Relaxed point defects in K2SrTh2Mo6O24 (P-1)

Each is one defect in a periodic cell, named by the atoms that it adds and removes. Nearby atoms may have rearranged, and its site needn't be the most stable one. Unless it was free, the lattice is the bulk crystal's, which may come from another functional.

C in place of one O atom (CK8Mo24O95Sr4Th8, charge +1, atomic moments summing to 0.8 μB), loosely relaxed in r2SCAN:
140
Lattice="-6.9739 -8.2988 0.0009 -9.0168 8.1812 -0.0089 3.5847 3.6772 -15.159" pbc="T T T"
Mo -0.809 1.072 -15.071
Mo -5.935 1.477 -15.087
Mo -1.869 -2.04 -14.918
Mo -6.811 9.757 -14.93
Mo -9.019 0.708 -14.817
O -9.452 5.07 -14.704
O -7.282 0.137 -14.2
O -6.089 2.961 -14.205
O 1.981 3.113 -14.173
O -1.314 5.542 -14.175
O -8.2 8.593 -14.196
O -1.932 -0.47 -13.986
O -4.725 0.628 -13.952
O -3.078 7.779 -13.975
O -3.037 -2.837 -13.856
O -5.77 -2.124 -13.909
O -9.25 2.139 -13.884
O -1.296 2.282 -13.949
O -4.087 5.348 -13.884
O -6.941 6.145 -13.944
O -5.6 9.005 -13.861
K -3.808 3.005 -12.699
Sr -7.828 4.009 -12.743
Sr 0.159 4.139 -12.696
Th -4.144 -1.067 -12.581
Th -5.026 7.083 -12.626
K -11.884 3.101 -12.43
O -4.963 -2.909 -11.263
O -11.093 0.65 -11.279
O -3.126 0.731 -11.27
O -5.988 5.322 -11.33
O -2.265 -2.001 -11.227
O 1.657 2.313 -11.199
O -9.413 2.826 -11.15
O -3.27 6.233 -11.184
O -6.313 2.268 -11.139
O -1.433 2.882 -11.148
O -8.604 5.735 -11.092
O -6.731 7.8 -11.106
O -7.564 -2.506 -11.006
O -5.723 -0.434 -11.024
O -8.354 0.197 -11.011
O -0.388 0.238 -11.038
Mo -9.728 1.311 -10.369
Mo -1.743 1.373 -10.36
Mo -6.592 0.951 -10.071
Mo -9.985 6.374 -10.077
Mo -7.606 9.161 -10.149
Mo -8.956 -1.868 -10.006
Mo -5.835 -2.255 -9.782
Mo -6.852 5.99 -9.839
O -0.02 1.703 -9.063
O -8.183 7.148 -9.106
O -6.223 -3.77 -8.953
O -7.163 -1.091 -9.042
O -9.794 -0.465 -9.005
O -1.814 -0.43 -9.019
O -8.017 1.668 -9.023
O -7.265 4.488 -8.998
O -10.154 5.036 -8.929
O -2.154 5.097 -8.868
O -5.476 6.6 -8.912
O -6.381 9.334 -8.87
O -4.455 -1.646 -8.847
O -5.362 1.092 -8.793
O -10.605 2.025 -8.847
O -2.598 2.054 -8.82
K -4.617 3.806 -8.55
K -3.61 -4.431 -8.423
Th -8.917 3.366 -7.597
Th -0.857 3.366 -7.596
Th -11.52 0.172 -7.525
Th -3.517 0.155 -7.508
K -7.775 -0.253 -6.627
K -8.793 7.959 -6.642
O -6.048 -5.797 -6.42
O -7.026 2.453 -6.381
O -7.003 -2.993 -6.299
O -10.235 -1.575 -6.279
O -9.753 1.485 -6.322
O -1.805 1.494 -6.298
O -7.945 5.167 -6.294
O -2.283 -1.501 -6.231
O -12.3 1.779 -6.157
O -10.604 3.994 -6.159
O -6.163 7.273 -6.204
O -5.138 -0.928 -6.117
O -4.381 1.862 -6.126
O -2.592 3.974 -6.138
O -5.223 4.598 -6.104
O -4.28 -3.57 -6.049
Mo -6.563 5.768 -5.355
Mo -5.651 -2.439 -5.296
Mo -3.438 5.379 -5.151
Mo -4.807 -5.486 -5.105
Mo -5.823 2.603 -5.08
Mo -2.454 -2.824 -5.045
Mo -10.702 2.158 -4.806
Mo -2.678 2.2 -4.777
O -3.83 -2.163 -4.064
O -12.021 3.347 -4.143
O -4.046 3.32 -4.133
O -6.688 3.951 -4.116
O -4.824 6.009 -4.138
O -5.75 -4.107 -4.049
O -9.138 -2.74 -3.959
O -10.978 0.647 -4.001
O -3.008 0.693 -3.991
O -6.113 1.27 -4.024
O -9.334 2.845 -3.884
O -10.159 5.553 -3.918
O -7.399 6.404 -3.872
O -6.529 -1.73 -3.832
C -14.203 1.366 -3.84
O -1.323 2.839 -3.828
O -14.402 0.667 -2.866
K -8.509 0.526 -2.56
Th -7.388 -3.61 -2.512
Sr -4.71 -0.401 -2.542
Th -8.31 4.652 -2.498
Sr -12.384 -0.708 -2.382
K -0.957 0.601 -2.141
O -8.416 -1.831 -1.289
O -11.032 1.371 -1.338
O -6.424 -5.518 -1.242
O -5.684 -2.606 -1.158
O -3.266 1.346 -1.153
O -7.617 2.899 -1.216
O -9.403 6.43 -1.217
O -9.288 -4.344 -1.102
O -10.229 4.004 -1.09
O -6.666 5.664 -1.143
O -11.128 -2.08 -0.892
O -3.165 -1.734 -0.932
O -6.333 0.549 -0.911
O -5.121 3.392 -0.864
O -3.934 -4.621 -0.799
Mo -11.3 2.775 -0.381
Mo -3.421 2.801 -0.232
Mo -6.477 2.036 -0.029

C in place of one O atom (CK8Mo24O95Sr4Th8, charge +3, atomic moments summing to 0.9 μB), loosely relaxed in r2SCAN:
140
Lattice="-6.9739 -8.2988 0.0009 -9.0168 8.1812 -0.0089 3.5847 3.6772 -15.159" pbc="T T T"
Mo -5.96 1.502 -15.074
Mo -7.078 9.631 -15.109
Mo -1.125 0.832 -14.93
Mo -9.002 0.749 -14.807
O -9.294 5.617 -14.669
O -8.466 8.145 -14.534
O -2.067 -0.578 -14.271
O -7.295 0.168 -14.187
O 1.812 2.904 -14.175
O -6.112 2.972 -14.176
O -1.229 5.547 -14.208
O -5.704 -2.114 -13.968
O -4.737 0.647 -13.96
O -6.671 6.008 -13.963
O -3.072 7.835 -13.95
O -5.954 8.731 -13.957
O -3.019 -3.03 -13.903
O -1.385 2.15 -13.862
O -9.256 2.208 -13.907
O -3.974 5.359 -13.827
Th -4.048 -1.096 -12.717
K -11.885 2.824 -12.708
Sr -7.804 3.989 -12.654
Sr 0.182 4.141 -12.723
K -3.867 3.025 -12.64
Th -4.969 7.144 -12.633
O -4.942 -2.872 -11.301
O -3.059 0.734 -11.333
O -5.963 5.37 -11.302
O -2.218 -1.974 -11.24
O -11.093 0.674 -11.219
O -6.354 2.302 -11.191
O -1.402 2.924 -11.155
O -3.244 6.259 -11.152
O -5.687 -0.381 -11.091
O 1.698 2.361 -11.145
O -9.465 2.874 -11.108
O -8.564 5.782 -11.08
O -6.694 7.856 -11.054
O -7.546 -2.467 -11.026
O -8.368 0.239 -11.012
O -0.331 0.292 -11.036
Mo -1.719 1.406 -10.398
Mo -9.723 1.354 -10.323
Mo -6.575 0.954 -10.146
Mo -9.96 6.417 -10.077
Mo -7.585 9.204 -10.118
Mo -8.921 -1.83 -10.003
Mo -5.811 -2.223 -9.831
Mo -6.834 6.038 -9.838
O -7.133 -1.029 -9.092
O -8.167 7.189 -9.102
O -6.21 -3.717 -8.956
O -9.785 -0.44 -8.974
O -1.803 -0.378 -9.043
O -8.008 1.718 -9.032
O -0.013 1.759 -9.026
O -7.251 4.528 -8.989
O -4.435 -1.589 -8.902
O -2.608 2.116 -8.87
O -10.116 5.088 -8.903
O -2.108 5.128 -8.856
O -5.46 6.641 -8.884
O -5.365 1.156 -8.847
O -10.588 2.046 -8.765
O -6.389 9.392 -8.789
K -3.55 -4.338 -8.634
K -4.618 3.872 -8.53
Th -11.56 0.147 -7.564
Th -3.549 0.256 -7.595
Th -8.844 3.412 -7.645
Th -0.919 3.41 -7.633
K -7.753 -0.253 -6.702
K -8.863 7.928 -6.724
O -1.851 1.543 -6.357
O -6.927 -3.041 -6.301
O -10.292 -1.518 -6.29
O -2.252 -1.478 -6.333
O -9.707 1.429 -6.292
O -7.08 2.498 -6.345
O -7.995 5.222 -6.256
O -5.111 -0.961 -6.211
O -2.628 4.039 -6.183
O -6.219 7.343 -6.176
O -6.142 -6.002 -6.117
O -4.434 1.916 -6.15
O -5.282 4.674 -6.089
O -4.226 -3.7 -6.039
O -12.294 1.817 -5.969
O -10.624 3.937 -6.02
Mo -5.665 -2.356 -5.258
Mo -6.614 5.84 -5.314
Mo -4.819 -5.346 -5.198
Mo -3.49 5.432 -5.156
Mo -2.398 -2.737 -5.127
Mo -5.849 2.659 -5.056
Mo -10.564 2.09 -4.847
Mo -2.718 2.241 -4.818
O -3.843 -2.144 -4.169
O -4.064 3.384 -4.16
O -5.756 -4.06 -4.063
O -3.05 0.726 -4.051
O -6.717 4.017 -4.092
O -4.855 6.085 -4.129
O -9.165 -2.686 -3.995
O -6.099 1.328 -4.003
O -10.157 5.689 -3.972
O -6.553 -1.618 -3.9
O -10.95 0.688 -3.915
O -9.291 2.848 -3.885
O -1.342 2.869 -3.896
O -11.973 3.345 -3.802
O -7.442 6.504 -3.822
C -12.975 2.64 -3.239
Th -7.492 -3.578 -2.48
K -0.785 0.44 -2.524
K -8.456 0.527 -2.523
Sr -4.622 -0.45 -2.435
Th -8.32 4.64 -2.423
Sr -12.509 -0.666 -2.309
O -13.031 2.49 -2.018
O -6.676 -5.46 -1.299
O -5.709 -2.634 -1.276
O -8.443 -1.789 -1.281
O -9.525 6.341 -1.26
O -10.865 1.116 -1.15
O -3.143 1.364 -1.229
O -7.622 2.892 -1.171
O -10.384 3.831 -1.235
O -9.347 -4.265 -1.122
O -6.679 5.637 -1.136
O -14.513 0.294 -0.982
O -11.158 -2.049 -0.894
O -3.282 -1.927 -0.908
O -6.298 0.547 -0.894
O -5.106 3.388 -0.87
Mo -11.191 2.556 -0.268
Mo -3.397 2.782 -0.274
Mo -5.626 -6.369 -0.159
Mo -6.436 2.035 -0.02
